Relaxed crystal structures

ScTe2 (P-3m1), relaxed in vdW-DF-cx:
{"group": "P-3m1", "cell": {"a": 3.895, "c": 6.536}, "sites": [["Sc", "1a", 0, 0, 0], ["Te", "2d", "1/3", "2/3", 0.2749]]}

Pt2B (P-3m1), relaxed in vdW-DF-cx:
{"group": "P-3m1", "cell": {"a": 3.265, "c": 4.244}, "sites": [["B", "1a", 0, 0, 0], ["Pt", "2d", "1/3", "2/3", 0.2508]]}

ScPo2 (P-3m1), relaxed in vdW-DF-cx:
{"group": "P-3m1", "cell": {"a": 3.935, "c": 6.954}, "sites": [["Sc", "1a", 0, 0, 0], ["Po", "2d", "1/3", "2/3", 0.2758]]}

LuTe2 (P-3m1), relaxed in vdW-DF-cx:
{"group": "P-3m1", "cell": {"a": 4.035, "c": 6.625}, "sites": [["Lu", "1a", 0, 0, 0], ["Te", "2d", "1/3", "2/3", 0.2784]]}
